Relaxed structures: F-43m BeTe(100) on Fdd2 Ag2O3(010)

6 cells of BeTe(100) on 5 of Ag2O3(010), with [010] along [101]; the film is strained by +1.4% and −2.2% in the plane and +0.4% along its normal. The learned potential PET-MAD placed the film on the substrate, for up to three pairs of terminations. DFT then relaxed up to 6 Å on each side of the interface, with the rest of the substrate held and the rest of the film rigid, and the same atoms of each slab alone.

The interface (70 Ag, 42 Be, 105 O and 42 Te atoms), relaxed in r2SCAN+rVV10:
259
Lattice="1.8104 5.2388 0 -16.294 5.2388 0 0 0 56" pbc="T T F"
O -4.629 2.629 6.894
O -1.008 2.629 6.894
O -13.681 7.867 6.894
O -10.06 7.867 6.894
O -6.439 7.867 6.894
Ag -9.634 3.938 7.365
Ag -6.013 3.938 7.365
Ag -2.392 3.938 7.365
Ag 1.229 3.938 7.365
Ag -11.444 9.177 7.365
O -14.692 5.263 7.64
O -11.071 5.263 7.64
O -7.45 5.263 7.64
O -3.829 5.263 7.64
O -0.208 5.263 7.64
Ag -4.445 1.435 8.456
Ag -0.824 1.435 8.456
Ag -13.497 6.674 8.456
Ag -9.877 6.674 8.456
Ag -6.256 6.674 8.456
O -6.669 2.783 9.041
O -3.048 2.783 9.041
O 0.573 2.783 9.041
O -12.1 8.021 9.041
O -8.479 8.021 9.041
O -0.421 0.175 10.05
O -13.094 5.414 10.05
O -9.474 5.414 10.05
O -5.853 5.414 10.05
O -2.232 5.414 10.05
Ag -10.863 3.993 10.536
Ag -7.242 3.993 10.536
Ag -3.621 3.993 10.536
Ag 0 3.993 10.536
Ag -12.673 9.232 10.536
O -4.884 2.618 11.161
O -1.263 2.618 11.161
O -13.936 7.856 11.161
O -10.315 7.856 11.161
O -6.694 7.857 11.161
Ag -3.643 1.219 11.746
Ag -0.022 1.219 11.746
Ag -12.695 6.458 11.746
Ag -9.074 6.458 11.746
Ag -5.453 6.458 11.746
O -14.897 5.058 12.204
O -11.276 5.058 12.204
O -7.655 5.058 12.204
O -4.035 5.058 12.204
O -0.414 5.058 12.204
O -6.75 2.439 13.303
O -3.129 2.439 13.303
O 0.492 2.439 13.303
O -12.182 7.678 13.303
O -8.561 7.678 13.303
Ag -11.764 3.855 13.764
Ag -8.143 3.855 13.764
Ag -4.522 3.855 13.764
Ag -0.901 3.855 13.764
Ag -13.574 9.094 13.764
O -13.016 5.239 14.366
O -9.395 5.239 14.366
O -5.774 5.239 14.366
O -2.153 5.239 14.366
O 1.468 5.239 14.366
Ag -2.712 1.383 14.968
Ag -15.385 6.622 14.968
Ag -11.764 6.622 14.968
Ag -8.143 6.622 14.968
Ag -4.522 6.622 14.968
O -8.561 2.8 15.429
O -4.94 2.8 15.429
O -1.319 2.8 15.429
O -13.992 8.039 15.429
O -10.371 8.039 15.429
O -14.897 5.419 16.528
O -11.276 5.419 16.528
O -7.655 5.419 16.528
O -4.035 5.419 16.528
O -0.414 5.419 16.528
Ag -9.048 4.003 16.989
Ag -5.427 4.003 16.989
Ag -1.806 4.003 16.989
Ag -14.479 9.242 16.989
Ag -10.858 9.242 16.989
O -6.679 2.619 17.591
O -3.058 2.619 17.591
O 0.562 2.619 17.591
O -12.111 7.858 17.591
O -8.49 7.858 17.591
Ag -1.806 1.236 18.192
Ag -14.479 6.475 18.192
Ag -10.858 6.475 18.192
Ag -7.238 6.475 18.192
Ag -3.617 6.475 18.192
O -13.087 5.058 18.654
O -9.466 5.058 18.654
O -5.845 5.058 18.654
O -2.224 5.058 18.654
O 1.397 5.058 18.654
O -4.94 2.439 19.753
O -1.319 2.439 19.753
O -13.992 7.678 19.753
O -10.371 7.678 19.753
O -6.75 7.678 19.753
Ag -9.953 3.855 20.214
Ag -6.332 3.855 20.214
Ag -2.712 3.855 20.214
Ag 0.909 3.855 20.214
Ag -11.764 9.094 20.214
O -14.826 5.239 20.816
O -11.205 5.239 20.816
O -7.585 5.239 20.816
O -3.964 5.239 20.816
O -0.343 5.239 20.816
Ag -0.901 1.383 21.417
Ag -13.574 6.622 21.417
Ag -9.953 6.622 21.417
Ag -6.332 6.622 21.417
Ag -2.712 6.622 21.417
O -6.75 2.8 21.878
O -3.129 2.8 21.878
O 0.492 2.8 21.878
O -12.181 8.039 21.878
O -8.561 8.039 21.878
O -0.414 0.18 22.978
O -13.087 5.419 22.978
O -9.466 5.419 22.978
O -5.845 5.419 22.978
O -2.224 5.419 22.978
Ag -7.278 3.991 23.442
Ag -0.033 4.018 23.448
Ag -12.646 9.268 23.434
Ag -10.832 3.981 23.464
Ag -3.615 4.008 23.453
O -4.88 2.621 24.097
O -1.263 2.618 24.127
O -6.774 7.864 24.068
O -10.299 7.828 24.215
O -13.861 7.899 24.255
Ag 0.056 1.241 24.631
Ag -5.547 6.435 24.627
Ag -3.636 1.207 24.694
Ag -12.605 6.38 24.719
Ag -9.011 6.361 24.71
O -4.2 5.013 25.147
O -11.318 4.903 25.25
O -7.722 4.904 25.222
O -0.465 5.003 25.185
O -14.838 5.1 25.151
Ag -5.66 3.623 26.075
Ag -10.815 8.679 26.082
Ag -14.276 8.916 26.086
O 0.494 2.265 26.33
Ag -9.121 3.54 26.33
O -3.585 2.19 26.447
O -5.369 7.266 26.442
O -8.695 7.167 26.492
Ag -1.074 3.599 26.633
O -12.182 7.157 26.559
Ag -3.922 5.968 27.122
Ag -14.273 6.341 27.546
Ag -10.796 5.902 27.654
O -2.299 4.883 27.817
Ag -7.81 5.731 27.847
O -12.823 4.577 27.853
O -14.195 10.047 27.894
Ag -2.64 1.096 27.951
O -6.447 3.992 28.274
O -1.413 2.619 28.42
Be -2.49 3.699 28.832
O -9.702 4.649 28.953
O -9.92 7.396 28.974
Te -6.174 2.369 29.099
Te 0.897 4.993 29.378
O -6.148 6.985 29.399
Te -10.982 8.827 29.502
O -3.619 3.57 29.779
O -14.238 7.026 30.004
Be -10.254 4.628 30.29
Be -15.485 6.537 30.644
Be -13.069 7.699 30.584
Be -6.677 6.502 30.695
Be -4.258 3.123 30.977
Te -11.398 6.28 31.887
Te -0.516 2.829 31.997
Te -5.964 4.603 32.007
Te -2.22 6.196 31.955
Te -7.819 8.132 31.976
Te -13.245 9.724 32.103
Be -9.626 7.202 33.341
Be -2.31 1.928 33.371
Be -7.785 3.709 33.397
Be 1.21 3.667 33.445
Be -13.168 5.399 33.369
Be -4.058 5.504 33.389
Te -3.236 3.696 34.814
Te -8.685 5.468 34.8
Te -14.086 7.154 34.823
Te -5.05 7.205 34.815
Te -10.477 8.921 34.825
Te 0.381 5.445 34.859
Be -5.048 2.823 36.213
Be -10.48 4.569 36.213
Be -1.427 4.569 36.213
Be -15.911 6.316 36.213
Be -6.859 6.316 36.213
Be -12.29 8.062 36.213
Te -0.521 2.825 37.643
Te -5.952 4.571 37.643
Te -11.384 6.317 37.643
Te -2.332 6.317 37.643
Te -7.763 8.063 37.643
Te -13.194 9.81 37.643
Be -2.333 1.95 39.047
Be -7.764 3.696 39.047
Be -13.195 5.443 39.047
Be -4.143 5.443 39.047
Be -9.575 7.189 39.047
Be -15.006 8.935 39.047
Te -3.237 3.698 40.477
Te -8.668 5.444 40.477
Te 0.384 5.444 40.477
Te -14.1 7.19 40.477
Te -5.047 7.19 40.477
Te -10.479 8.936 40.477
Be -5.048 2.823 41.882
Be -10.48 4.569 41.882
Be -1.427 4.569 41.882
Be -15.911 6.316 41.882
Be -6.859 6.316 41.882
Be -12.29 8.062 41.882
Te -0.521 2.825 43.312
Te -5.952 4.571 43.312
Te -11.384 6.317 43.312
Te -2.332 6.317 43.312
Te -7.763 8.063 43.312
Te -13.194 9.81 43.312
Be -2.304 1.958 44.711
Be -7.735 3.704 44.711
Be 1.258 3.691 44.708
Be -4.173 5.438 44.708
Be -13.167 5.451 44.711
Be -9.604 7.184 44.708
Te -3.24 3.699 46.138
Te -8.671 5.445 46.138
Te -14.103 7.191 46.138
Te 0.383 5.442 46.173
Te -5.048 7.189 46.173
Te -10.479 8.935 46.173
Be -4.804 2.344 47.4
Be -10.235 4.09 47.4
Be -1.675 5.043 47.395
Be -15.666 5.837 47.4
Be -7.106 6.789 47.395
Be -12.538 8.536 47.395
Te -2.336 6.31 49.167
Te -7.768 8.056 49.167
Te -13.199 9.802 49.167

The strained slab of F-43m BeTe(100) alone (42 Be and 42 Te atoms), relaxed in r2SCAN+rVV10:
84
Lattice="1.8104 5.2388 0 -16.294 5.2388 0 0 0 33.6" pbc="T T F"
Te 0.399 5.446 6.683
Te -5.032 7.194 6.683
Te -10.464 8.938 6.682
Be -0.091 0.844 8.423
Be -5.523 2.592 8.423
Be -10.955 4.336 8.422
Be -0.921 4.81 8.424
Be -6.352 6.558 8.423
Be -11.783 8.302 8.422
Te -0.504 2.827 9.729
Te -5.936 4.575 9.729
Te -11.367 6.319 9.729
Te -2.315 6.321 9.694
Te -7.747 8.068 9.694
Te -13.178 9.812 9.693
Be -2.333 1.977 11.132
Be -7.764 3.724 11.132
Be -4.107 5.426 11.132
Be -13.196 5.469 11.132
Be -9.539 7.172 11.132
Be -14.97 8.918 11.132
Te 0.401 5.448 12.541
Te -5.031 7.194 12.541
Te -10.462 8.94 12.541
Te -3.22 3.702 12.567
Te -8.652 5.448 12.566
Te -14.083 7.194 12.567
Be -5.031 2.829 13.948
Be -10.462 4.575 13.948
Be -1.41 4.575 13.948
Be -15.893 6.321 13.948
Be -6.841 6.321 13.948
Be -12.273 8.067 13.948
Te -0.503 2.83 15.378
Te -5.935 4.576 15.378
Te -11.366 6.322 15.378
Te -2.314 6.322 15.378
Te -7.745 8.069 15.378
Te -13.177 9.815 15.378
Be -2.315 1.955 16.783
Be -7.746 3.702 16.783
Be -13.178 5.448 16.783
Be -4.125 5.448 16.783
Be -9.557 7.194 16.783
Be -14.988 8.941 16.783
Te -3.219 3.703 18.213
Te -8.65 5.449 18.213
Te 0.402 5.449 18.213
Te -14.082 7.195 18.213
Te -5.03 7.195 18.213
Te -10.461 8.942 18.213
Be -5.031 2.829 19.617
Be -10.462 4.575 19.617
Be -1.41 4.575 19.617
Be -15.893 6.321 19.617
Be -6.841 6.321 19.617
Be -12.273 8.067 19.617
Te -0.503 2.83 21.047
Te -5.935 4.576 21.047
Te -11.366 6.322 21.047
Te -2.314 6.322 21.047
Te -7.745 8.069 21.047
Te -13.177 9.815 21.047
Be -2.286 1.964 22.446
Be -7.718 3.71 22.446
Be 1.276 3.697 22.443
Be -4.155 5.443 22.443
Be -13.149 5.456 22.446
Be -9.586 7.189 22.443
Te -3.222 3.704 23.873
Te 0.401 5.447 23.909
Te -8.654 5.45 23.873
Te -14.085 7.197 23.873
Te -5.03 7.194 23.909
Te -10.462 8.94 23.909
Be -4.786 2.349 25.136
Be -10.217 4.096 25.136
Be -1.657 5.049 25.13
Be -15.649 5.842 25.136
Be -7.089 6.795 25.13
Be -12.52 8.541 25.13
Te -2.319 6.315 26.903
Te -7.75 8.061 26.903
Te -13.181 9.808 26.903

The interface (70 Ag, 42 Be, 105 O and 42 Te atoms), relaxed in r2SCAN+rVV10:
259
Lattice="1.8104 5.2388 0 -16.294 5.2388 0 0 0 56" pbc="T T F"
O -4.629 2.629 7.62
O -1.008 2.629 7.62
O -13.681 7.867 7.62
O -10.06 7.867 7.62
O -6.439 7.867 7.62
Ag -9.634 3.938 8.091
Ag -6.013 3.938 8.091
Ag -2.392 3.938 8.091
Ag 1.229 3.938 8.091
Ag -11.444 9.177 8.091
O -14.692 5.263 8.366
O -11.071 5.263 8.366
O -7.45 5.263 8.366
O -3.829 5.263 8.366
O -0.208 5.263 8.366
Ag -4.445 1.435 9.182
Ag -0.824 1.435 9.182
Ag -13.497 6.674 9.182
Ag -9.877 6.674 9.182
Ag -6.256 6.674 9.182
O -6.669 2.783 9.767
O -3.048 2.783 9.767
O 0.573 2.783 9.767
O -12.1 8.021 9.767
O -8.479 8.021 9.767
O -0.421 0.175 10.776
O -13.094 5.414 10.776
O -9.474 5.414 10.776
O -5.853 5.414 10.776
O -2.232 5.414 10.776
Ag -10.863 3.993 11.262
Ag -7.242 3.993 11.262
Ag -3.621 3.993 11.262
Ag 0 3.993 11.262
Ag -12.673 9.232 11.262
O -4.884 2.618 11.887
O -1.263 2.618 11.887
O -13.936 7.856 11.887
O -10.315 7.856 11.887
O -6.694 7.857 11.887
Ag -3.643 1.219 12.472
Ag -0.022 1.219 12.472
Ag -12.695 6.458 12.472
Ag -9.074 6.458 12.472
Ag -5.453 6.458 12.472
O -14.897 5.058 12.93
O -11.276 5.058 12.93
O -7.655 5.058 12.93
O -4.035 5.058 12.93
O -0.414 5.058 12.93
O -6.75 2.439 14.029
O -3.129 2.439 14.029
O 0.492 2.439 14.029
O -12.182 7.678 14.029
O -8.561 7.678 14.029
Ag -11.764 3.855 14.49
Ag -8.143 3.855 14.49
Ag -4.522 3.855 14.49
Ag -0.901 3.855 14.49
Ag -13.574 9.094 14.49
O -13.016 5.239 15.092
O -9.395 5.239 15.092
O -5.774 5.239 15.092
O -2.153 5.239 15.092
O 1.468 5.239 15.092
Ag -2.712 1.383 15.693
Ag -15.385 6.622 15.693
Ag -11.764 6.622 15.693
Ag -8.143 6.622 15.693
Ag -4.522 6.622 15.693
O -8.561 2.8 16.154
O -4.94 2.8 16.154
O -1.319 2.8 16.154
O -13.992 8.039 16.154
O -10.371 8.039 16.154
O -14.897 5.419 17.254
O -11.276 5.419 17.254
O -7.655 5.419 17.254
O -4.035 5.419 17.254
O -0.414 5.419 17.254
Ag -9.048 4.003 17.715
Ag -5.427 4.003 17.715
Ag -1.806 4.003 17.715
Ag -14.479 9.242 17.715
Ag -10.858 9.242 17.715
O -6.679 2.619 18.317
O -3.058 2.619 18.317
O 0.562 2.619 18.317
O -12.111 7.858 18.317
O -8.49 7.858 18.317
Ag -1.806 1.236 18.918
Ag -14.479 6.475 18.918
Ag -10.858 6.475 18.918
Ag -7.238 6.475 18.918
Ag -3.617 6.475 18.918
O -13.087 5.058 19.379
O -9.466 5.058 19.379
O -5.845 5.058 19.379
O -2.224 5.058 19.379
O 1.397 5.058 19.379
O -4.94 2.439 20.479
O -1.319 2.439 20.479
O -13.992 7.678 20.479
O -10.371 7.678 20.479
O -6.75 7.678 20.479
Ag -9.953 3.855 20.94
Ag -6.332 3.855 20.94
Ag -2.712 3.855 20.94
Ag 0.909 3.855 20.94
Ag -11.764 9.094 20.94
O -14.826 5.239 21.541
O -11.205 5.239 21.541
O -7.585 5.239 21.541
O -3.964 5.239 21.541
O -0.343 5.239 21.541
Ag -0.901 1.383 22.143
Ag -13.574 6.622 22.143
Ag -9.953 6.622 22.143
Ag -6.332 6.622 22.143
Ag -2.712 6.622 22.143
O -6.75 2.8 22.604
O -3.129 2.8 22.604
O 0.492 2.8 22.604
O -12.181 8.039 22.604
O -8.561 8.039 22.604
O -0.414 0.18 23.703
O -13.087 5.419 23.703
O -9.466 5.419 23.703
O -5.845 5.419 23.703
O -2.224 5.419 23.703
Ag -3.653 4.022 24.147
Ag -7.246 4.051 24.102
Ag -10.935 4.028 24.151
Ag 0.046 3.97 24.161
Ag -12.657 9.206 24.215
O -10.347 7.849 24.735
O -4.925 2.606 24.906
O -13.913 7.824 24.867
O -6.681 7.91 24.867
O -1.234 2.584 24.955
Ag -9.035 6.509 25.285
Ag -3.577 1.217 25.393
Ag -12.645 6.41 25.409
Ag -0.001 1.071 25.503
Ag -5.431 6.429 25.488
O -7.669 5.101 25.829
O -11.377 4.938 25.916
O -4.159 4.933 25.944
O -0.416 4.996 25.852
O -14.9 4.91 25.963
Ag -8.962 3.7 26.554
Ag -5.462 3.499 26.693
Ag -1.711 3.646 26.666
O -8.527 7.517 26.907
O -12.13 7.44 27.031
O -3.136 2.278 27.122
O -4.918 7.331 27.329
O -0.071 1.762 27.391
Ag -13.597 8.755 27.456
Ag -9.976 8.757 27.625
Ag -1.994 0.838 28.083
O -9.394 4.695 28.267
O -1.908 4.827 28.266
O -6.181 4.377 28.369
O 1.277 4.677 28.633
O -12.906 4.797 28.563
Ag -4.01 5.268 28.561
Ag -7.684 6.056 28.739
Ag -11.282 6.243 28.677
Be -6.784 2.869 28.846
Ag -15.292 6.035 28.931
O -14.121 7.648 29.149
Be -9.481 3.427 29.237
O -9.025 7.834 29.299
Be 0.998 3.376 29.43
O -8.164 2.709 29.564
O -5.443 2.21 29.661
O -0.206 3.03 30.291
Te -1.027 4.543 31.195
Te -6.241 5.535 31.225
Te -5.039 2.856 31.401
Te -10.337 4.809 31.43
Te -15.019 5.22 31.415
Te -11.674 7.475 31.355
Be -2.634 3.437 32.624
Be 0.902 5.025 32.616
Be -8.26 5.126 32.697
Be -13.56 6.693 32.717
Be -4.789 6.77 32.766
Be -10.024 8.631 32.768
Te -1.865 1.586 34.027
Te -3.69 5.07 34.115
Te -14.577 8.48 34.094
Te -7.437 3.321 34.163
Te -9.062 6.879 34.169
Te -12.759 5.03 34.275
Be -0.085 2.438 35.519
Be -5.548 4.168 35.519
Be -10.907 5.952 35.545
Be -1.849 5.951 35.513
Be -7.338 7.687 35.602
Be -12.8 9.393 35.55
Te -4.611 2.439 36.967
Te -10.042 4.185 36.967
Te -0.99 4.185 36.967
Te -15.473 5.932 36.967
Te -6.421 5.932 36.967
Te -11.853 7.678 36.967
Be -2.802 3.311 38.371
Be -8.233 5.057 38.371
Be 0.819 5.057 38.371
Be -13.664 6.804 38.371
Be -4.612 6.804 38.371
Be -10.043 8.55 38.371
Te -1.895 1.566 39.801
Te -7.327 3.312 39.801
Te -12.758 5.059 39.801
Te -3.706 5.059 39.801
Te -9.137 6.805 39.801
Te -14.568 8.551 39.801
Be -0.086 2.438 41.206
Be -5.517 4.184 41.206
Be -10.948 5.93 41.206
Be -1.896 5.93 41.206
Be -7.328 7.677 41.206
Be -12.759 9.423 41.206
Te -4.611 2.439 42.636
Te -10.042 4.185 42.636
Te -0.99 4.185 42.636
Te -15.473 5.932 42.636
Te -6.421 5.932 42.636
Te -11.853 7.678 42.636
Be -2.802 3.311 44.04
Be -8.233 5.057 44.04
Be 0.819 5.057 44.04
Be -13.664 6.804 44.04
Be -4.612 6.804 44.04
Be -10.043 8.55 44.04
Te -1.899 1.576 45.44
Te -7.33 3.323 45.44
Te -12.762 5.069 45.44
Te -3.689 5.035 45.501
Te -9.12 6.782 45.501
Te -14.552 8.528 45.501
Be -0.169 2.459 46.953
Be -5.601 4.205 46.953
Be -11.032 5.952 46.953
Be -1.858 6.011 46.954
Be -7.29 7.757 46.954
Be -12.721 9.504 46.954
Be -2.999 3.698 47.708
Be -8.431 5.444 47.708
Be -13.862 7.191 47.708
Te -4.753 2.432 48.395
Te -10.184 4.179 48.395
Te -0.915 4.289 48.397
Te -15.615 5.925 48.395
Te -6.346 6.036 48.397
Te -11.777 7.782 48.397

The strained slab of F-43m BeTe(100) alone (42 Be and 42 Te atoms), relaxed in r2SCAN+rVV10:
84
Lattice="1.8104 5.2388 0 -16.294 5.2388 0 0 0 30.24" pbc="T T F"
Te -4.493 2.263 6.529
Te -9.925 4.01 6.53
Te -1.016 4.29 6.532
Te -15.357 5.757 6.531
Te -6.446 6.038 6.531
Te -11.878 7.784 6.532
Be 0.318 2.587 7.104
Be -5.114 4.333 7.1
Be -10.546 6.08 7.1
Be -2.739 3.229 7.972
Be -8.169 4.976 7.971
Be 0.831 5.078 7.971
Be -13.601 6.722 7.972
Be -4.6 6.825 7.971
Be -10.031 8.572 7.971
Te -3.72 5.002 9.443
Te -9.151 6.748 9.443
Te -14.583 8.494 9.445
Te -1.879 1.523 9.482
Te -7.31 3.27 9.482
Te -12.741 5.017 9.482
Be -0.09 2.387 10.862
Be -5.52 4.134 10.862
Be -10.951 5.881 10.862
Be -1.874 5.893 10.854
Be -7.304 7.639 10.854
Be -12.736 9.386 10.854
Te -4.62 2.385 12.283
Te -10.051 4.131 12.283
Te -0.999 4.131 12.283
Te -15.483 5.877 12.283
Te -6.43 5.877 12.283
Te -11.862 7.624 12.283
Be -2.811 3.257 13.688
Be -8.242 5.003 13.688
Be 0.81 5.003 13.688
Be -13.673 6.749 13.688
Be -4.621 6.749 13.688
Be -10.052 8.495 13.688
Te -1.904 1.512 15.118
Te -7.336 3.258 15.118
Te -12.767 5.004 15.118
Te -3.715 5.004 15.118
Te -9.146 6.751 15.118
Te -14.577 8.497 15.118
Be -0.095 2.384 16.522
Be -5.526 4.13 16.522
Be -10.958 5.876 16.522
Be -1.905 5.876 16.522
Be -7.337 7.622 16.522
Be -12.768 9.369 16.522
Te -4.62 2.385 17.952
Te -10.051 4.131 17.952
Te -0.999 4.131 17.952
Te -15.483 5.877 17.952
Te -6.43 5.877 17.952
Te -11.862 7.624 17.952
Be -2.811 3.257 19.357
Be -8.242 5.003 19.357
Be 0.81 5.003 19.357
Be -13.673 6.749 19.357
Be -4.621 6.749 19.357
Be -10.052 8.495 19.357
Te -1.908 1.522 20.756
Te -7.339 3.268 20.756
Te -12.771 5.015 20.756
Te -3.698 4.981 20.817
Te -9.129 6.728 20.817
Te -14.561 8.474 20.817
Be -0.179 2.405 22.269
Be -5.61 4.151 22.269
Be -11.041 5.897 22.269
Be -1.868 5.957 22.27
Be -7.299 7.703 22.27
Be -12.73 9.449 22.27
Be -3.009 3.644 23.024
Be -8.44 5.39 23.024
Be -13.871 7.136 23.024
Te -4.762 2.378 23.711
Te -10.193 4.124 23.711
Te -0.924 4.235 23.713
Te -15.624 5.871 23.711
Te -6.355 5.981 23.713
Te -11.787 7.728 23.713
